Relaxed point defects in Ca6Cd2As2S5 (R-3m)

Each is one defect in a periodic cell, named by the atoms that it adds and removes. Nearby atoms may have rearranged, and its site needn't be the most stable one. Unless it was free, the lattice is the bulk crystal's, which may come from another functional.

One As vacancy (As13Ca42Cd14S35, net moment 1 μB), relaxed in r2SCAN+rVV10:
104
Lattice="2.0778 -10.7967 0 -12.4669 14.3956 0 4.1556 2.3993 -23.3847" pbc="T T T"
Cd -2.013 3.507 -22.457
Cd 2.071 3.585 -22.463
Cd 1.679 -3.352 -22.408
Cd 4.169 0.098 -22.446
Cd -3.746 7.405 -22.431
Cd -6.305 10.781 -22.441
Cd -0.008 -0.851 -21.918
As 4.02 -2.372 -21.467
As -1.985 1.029 -21.476
As 1.914 1.089 -21.477
As -4.055 4.905 -21.473
As -0.016 4.952 -21.47
As -6.104 8.325 -21.47
Ca 4.176 -4.788 -19.696
Ca -0.017 2.417 -19.684
Ca -6.252 5.968 -19.704
Ca -6.219 13.191 -19.734
Ca -2.065 5.963 -19.577
Ca 2.139 -1.149 -19.521
Ca -4.229 9.621 -19.525
S 4.157 -7.19 -18.102
S 2.078 -3.588 -18.07
S -2.084 3.596 -18.081
S -4.15 7.197 -18.073
S -6.259 10.827 -18.062
S -8.275 14.412 -18.063
S -0.006 0.028 -18.026
Ca 2.076 1.227 -16.456
Ca -4.153 4.805 -16.456
Ca 0.011 4.802 -16.465
Ca -6.248 8.395 -16.461
Ca -0.001 -2.387 -16.45
Ca -2.078 1.22 -16.448
Ca -8.304 12.007 -16.448
S -2.087 -1.192 -14.885
S 2.082 -1.187 -14.883
S -4.154 2.411 -14.874
S 0.002 2.418 -14.877
S -6.234 6.01 -14.883
S -2.074 6.004 -14.886
S -8.312 9.603 -14.885
Ca 2.078 -3.591 -13.273
Ca -0.001 0.009 -13.274
Ca -6.234 3.609 -13.27
Ca -2.076 3.611 -13.268
Ca -8.311 7.208 -13.266
Ca -4.156 7.206 -13.273
Ca -6.232 10.802 -13.27
S 4.156 -9.589 -11.697
S 2.078 -5.989 -11.694
S -0.001 -2.391 -11.701
S -2.077 1.206 -11.696
S -4.157 4.808 -11.695
S -6.233 8.404 -11.693
S -8.311 12.002 -11.699
Ca -0.002 -4.79 -10.087
Ca -2.077 -1.195 -10.084
Ca 2.078 -1.193 -10.089
Ca -4.157 2.404 -10.086
Ca 0.001 2.406 -10.085
Ca -6.234 6.004 -10.08
Ca -8.312 9.603 -10.084
S 2.075 -3.592 -8.517
S -4.157 0.004 -8.51
S 0.004 0.005 -8.514
S -6.234 3.599 -8.511
S -2.079 3.606 -8.513
S -8.314 7.203 -8.507
S -4.153 7.204 -8.507
Ca 2.073 -5.988 -6.901
Ca 0.009 -2.396 -6.9
Ca -6.241 1.201 -6.9
Ca -2.077 1.205 -6.908
Ca -8.312 4.795 -6.897
Ca -4.153 4.8 -6.897
Ca -6.237 8.402 -6.895
S -6.234 5.987 -5.351
S 2.062 -8.397 -5.323
S 0.016 -4.796 -5.314
S -2.062 -1.182 -5.339
S -4.148 2.397 -5.322
S -8.334 9.615 -5.33
S -10.392 13.185 -5.308
Ca -2.068 -3.588 -3.756
Ca -8.326 7.201 -3.756
Ca 0.013 -7.204 -3.698
Ca -4.157 0.013 -3.736
Ca -0.013 -0.004 -3.711
Ca -6.226 3.586 -3.729
Ca -10.395 10.798 -3.672
As -4.165 -2.395 -2.153
As -8.294 4.796 -2.032
As -4.16 4.821 -2.029
As -0.028 -2.368 -1.912
As -6.218 1.16 -1.913
As -2.085 1.172 -1.912
As -10.379 8.398 -1.913
Cd -6.235 6.087 -1.074
Cd -0.035 -4.801 -0.938
Cd -2.229 -1.28 -0.883
Cd -8.291 2.433 -0.948
Cd -4.152 2.471 -0.948
Cd -10.346 5.956 -0.945
Cd -8.197 9.497 -0.886
